Relaxed structures: R-3c GaF3(10-14) on Fd-3m ZnAl2S4(110)

2 cells of GaF3(10-14) on 1 of ZnAl2S4(110), with [20-2-1] along [1-10]; the film is strained by +3.4% and −0.6% in the plane and −0.9% along its normal. The learned potential PET-MAD placed the film on the substrate, for up to three pairs of terminations. DFT then relaxed up to 6 Å on each side of the interface, with the rest of the substrate held and the rest of the film rigid, and the same atoms of each slab alone.

The interface (24 Al, 84 F, 28 Ga, 48 S and 12 Zn atoms), relaxed in r2SCAN+rVV10:
196
Lattice="7.0583 0 0 0 9.9819 0 0 0 53.76" pbc="T T F"
S 7.057 0.901 6.72
S 7.054 6.536 7.202
Al 7.054 8.889 7.508
Zn 7.057 2.343 8.531
S 1.841 3.848 8.707
S 5.213 3.845 8.707
Al 1.514 6.059 9.006
Al 5.539 6.056 9.005
S 1.697 8.528 8.989
S 5.356 8.527 8.988
Zn 3.528 9.706 9.367
Al 3.527 3.751 10.33
S 3.527 6.124 10.342
S 0 1.146 10.714
S 7.056 6.344 10.716
S 3.529 1.405 10.752
Al 0 8.763 10.752
S 1.934 3.66 12.344
S 5.12 3.66 12.344
Zn 3.529 7.4 12.331
Al 1.746 1.295 12.385
Al 5.314 1.297 12.384
S 1.674 8.834 12.424
S 5.381 8.836 12.424
Zn 7.057 4.832 12.515
S 0 1.156 14.016
S 3.529 1.339 14.016
Al 3.529 3.743 14.146
Al 0 8.734 14.146
S 3.529 6.147 14.276
S 0 6.33 14.276
Zn 3.529 0 15.911
Zn 0 2.495 15.911
S 1.894 3.835 15.911
S 5.164 3.835 15.911
Al 1.765 6.239 15.911
Al 5.294 6.239 15.911
S 1.635 8.642 15.911
S 5.423 8.642 15.911
S 3.529 6.147 17.546
S 0 6.33 17.546
Al 3.529 3.743 17.675
Al 0 8.734 17.675
S 0 1.156 17.805
S 3.529 1.339 17.805
Al 1.765 1.248 19.44
Al 5.294 1.248 19.44
S 1.894 3.651 19.44
S 5.164 3.651 19.44
Zn 0 4.991 19.44
Zn 3.529 7.486 19.44
S 1.635 8.826 19.44
S 5.423 8.826 19.44
S 0 1.156 21.075
S 3.529 1.339 21.075
Al 3.529 3.743 21.204
Al 0 8.734 21.204
S 3.529 6.147 21.334
S 0 6.33 21.334
S 1.884 3.829 22.937
Zn 3.515 9.899 22.902
Zn 7.054 2.475 22.986
S 5.186 3.848 22.952
Al 1.771 6.254 22.978
Al 5.28 6.263 22.974
S 1.597 8.642 23.001
S 5.439 8.641 22.987
Al 3.536 3.722 24.648
S 3.522 6.142 24.612
S 7.04 6.347 24.647
S 3.663 1.328 24.749
S 7.04 1.156 24.927
Al 7.002 8.731 24.887
Al 1.937 1.089 26.195
S 1.754 3.562 26.317
Zn 6.965 4.947 26.424
Zn 3.438 7.739 26.383
S 5.189 3.522 26.481
Al 5.327 1.109 26.641
S 5.413 8.822 26.622
S 1.524 8.889 26.61
Al 3.354 3.885 27.861
S 3.438 1.477 28.036
S 3.736 6.115 28.067
F 6.456 1.2 28.29
F 6.965 5.484 28.39
F 2.583 3.922 29.434
F 2.535 8.856 29.422
Ga 3.118 0.422 30.066
Ga 6.685 0.551 30.063
F 1.319 1.225 30.071
F 5 9.839 30.069
Ga 6.779 5.482 30.193
Ga 3.202 5.703 30.168
F 5.06 4.825 30.256
F 1.396 6.267 30.316
F 3.694 2.056 31.039
F 0.291 3.92 30.998
F 0.179 8.986 30.955
F 3.818 7.186 31.134
F 6.337 1.6 31.569
F 6.349 6.607 31.617
F 2.955 4.692 31.772
F 2.912 9.707 31.839
Ga 3.436 3.064 32.612
Ga 6.958 8.098 32.638
F 1.658 2.422 32.659
Ga 6.965 3.053 32.654
F 5.217 3.687 32.657
F 1.655 7.471 32.668
Ga 3.429 8.123 32.699
F 5.213 8.754 32.7
F 3.97 1.538 33.614
F 0.427 4.632 33.573
F 3.963 6.554 33.627
F 0.445 9.652 33.57
F 6.646 2.112 34.243
F 3.135 4.015 34.249
F 6.662 7.111 34.23
F 3.094 8.995 34.326
Ga 0.131 0.577 35.204
Ga 3.659 0.58 35.204
F 1.897 1.222 35.208
F 5.416 4.933 35.186
Ga 0.131 5.568 35.204
Ga 3.659 5.571 35.204
F 1.897 6.213 35.208
F 5.416 9.924 35.186
F 4.228 2.137 36.148
F 4.228 7.128 36.148
F 0.677 4.016 36.15
F 0.677 9.007 36.15
F 6.895 1.513 36.829
F 3.386 4.625 36.826
F 6.895 6.504 36.829
F 3.386 9.616 36.826
F 2.151 2.437 37.753
Ga 0.394 3.076 37.771
Ga 3.924 3.072 37.771
F 5.691 3.718 37.775
F 2.151 7.428 37.753
Ga 0.394 8.067 37.771
Ga 3.924 8.063 37.771
F 5.691 8.709 37.775
F 4.47 1.52 38.717
F 0.963 4.633 38.715
F 4.47 6.511 38.717
F 0.963 9.624 38.715
F 0.121 2.13 39.393
F 3.63 4.009 39.396
F 0.121 7.121 39.393
F 3.63 9 39.396
Ga 0.659 0.577 40.338
Ga 4.187 0.58 40.338
F 2.425 1.222 40.342
F 5.944 4.933 40.32
Ga 0.659 5.568 40.338
Ga 4.187 5.571 40.338
F 2.425 6.213 40.342
F 5.944 9.924 40.32
F 4.757 2.137 41.282
F 1.205 4.016 41.284
F 4.757 7.128 41.282
F 1.205 9.007 41.284
F 0.36 1.496 41.969
F 3.9 4.663 41.98
F 0.36 6.487 41.969
F 3.9 9.654 41.98
F 2.668 2.437 42.853
Ga 0.892 3.06 42.896
Ga 4.426 3.092 42.891
F 6.197 3.723 42.852
F 2.668 7.428 42.853
Ga 0.892 8.051 42.896
Ga 4.426 8.083 42.891
F 6.197 8.714 42.852
F 5.045 1.592 43.837
F 5.045 6.583 43.837
F 1.507 4.552 43.857
F 1.507 9.543 43.857
F 0.596 2.174 44.567
F 4.13 3.964 44.57
F 0.596 7.165 44.567
F 4.13 8.955 44.57
F 2.901 1.206 45.215
F 6.425 4.889 45.209
F 2.901 6.197 45.215
F 6.425 9.88 45.209
Ga 1.121 0.577 45.395
Ga 4.666 0.577 45.378
Ga 1.121 5.568 45.395
Ga 4.666 5.568 45.378
F 1.331 0.08 47.036
F 4.941 1.204 46.965
F 1.331 5.071 47.036
F 4.941 6.194 46.965

The strained slab of R-3c GaF3(10-14) alone (84 F and 28 Ga atoms), relaxed in r2SCAN+rVV10:
112
Lattice="7.0583 0 0 0 9.9819 0 0 0 32" pbc="T T F"
F 6.505 6.135 6.798
F 6.397 1.368 6.908
F 2.843 9.855 6.874
F 2.829 4.68 6.964
Ga 3.179 0.56 8.418
Ga 6.709 0.612 8.425
Ga 3.177 5.51 8.436
Ga 6.736 5.554 8.402
F 4.947 9.898 8.54
F 1.417 1.241 8.584
F 4.957 4.916 8.552
F 1.433 6.23 8.56
F 3.725 2.16 9.236
F 0.199 3.959 9.239
F 3.721 7.133 9.225
F 0.189 8.976 9.222
F 6.36 6.572 9.937
F 6.339 1.565 9.995
F 2.821 4.559 10.008
F 2.825 9.542 9.965
Ga 3.434 3.039 10.916
Ga 6.963 3.076 10.914
F 5.189 3.702 10.948
F 1.66 7.415 10.939
Ga 3.435 8.032 10.897
Ga 6.965 8.07 10.893
F 5.191 8.686 10.934
F 1.659 2.417 10.956
F 3.967 1.48 11.824
F 0.438 4.637 11.825
F 3.96 6.476 11.824
F 0.435 9.629 11.822
F 6.656 2.128 12.532
F 3.122 3.988 12.534
F 6.659 7.109 12.508
F 3.124 8.988 12.514
F 5.418 4.917 13.435
F 5.418 9.908 13.435
Ga 0.132 0.561 13.453
Ga 3.66 0.565 13.453
F 1.899 1.207 13.457
Ga 0.132 5.552 13.453
Ga 3.66 5.556 13.453
F 1.899 6.198 13.457
F 4.23 2.122 14.397
F 0.679 4 14.399
F 4.23 7.113 14.397
F 0.679 8.991 14.399
F 6.897 1.498 15.078
F 3.388 4.61 15.075
F 6.897 6.489 15.078
F 3.388 9.601 15.075
F 2.153 2.422 16.002
Ga 0.395 3.06 16.02
Ga 3.925 3.057 16.02
F 5.692 3.702 16.024
F 2.153 7.413 16.002
Ga 3.925 8.048 16.02
Ga 0.395 8.051 16.02
F 5.692 8.693 16.024
F 4.472 1.505 16.966
F 0.965 4.617 16.964
F 4.472 6.496 16.966
F 0.965 9.608 16.964
F 0.123 2.114 17.642
F 3.632 3.993 17.645
F 0.123 7.105 17.642
F 3.632 8.984 17.645
Ga 0.66 0.561 18.587
Ga 4.188 0.565 18.587
F 2.427 1.207 18.591
F 5.946 4.917 18.569
Ga 0.66 5.552 18.587
Ga 4.188 5.556 18.587
F 2.427 6.198 18.591
F 5.946 9.908 18.569
F 4.758 2.122 19.531
F 1.207 4 19.533
F 4.758 7.113 19.531
F 1.207 8.991 19.533
F 0.361 1.48 20.218
F 3.902 4.647 20.229
F 0.361 6.471 20.218
F 3.902 9.639 20.229
F 2.669 2.421 21.102
Ga 0.894 3.044 21.145
Ga 4.428 3.077 21.14
F 6.198 3.707 21.101
F 2.669 7.412 21.102
Ga 0.894 8.035 21.145
Ga 4.428 8.068 21.14
F 6.198 8.698 21.101
F 5.046 1.577 22.087
F 1.509 4.536 22.106
F 5.046 6.567 22.087
F 1.509 9.527 22.106
F 0.597 2.158 22.817
F 4.132 3.948 22.819
F 0.597 7.149 22.817
F 4.132 8.939 22.819
F 2.902 1.191 23.464
F 6.427 4.874 23.458
F 2.902 6.182 23.464
F 6.427 9.865 23.458
Ga 1.123 0.561 23.644
Ga 4.667 0.562 23.627
Ga 1.123 5.552 23.644
Ga 4.667 5.553 23.627
F 4.942 1.188 25.214
F 4.942 6.179 25.214
F 1.332 0.064 25.285
F 1.332 5.055 25.285
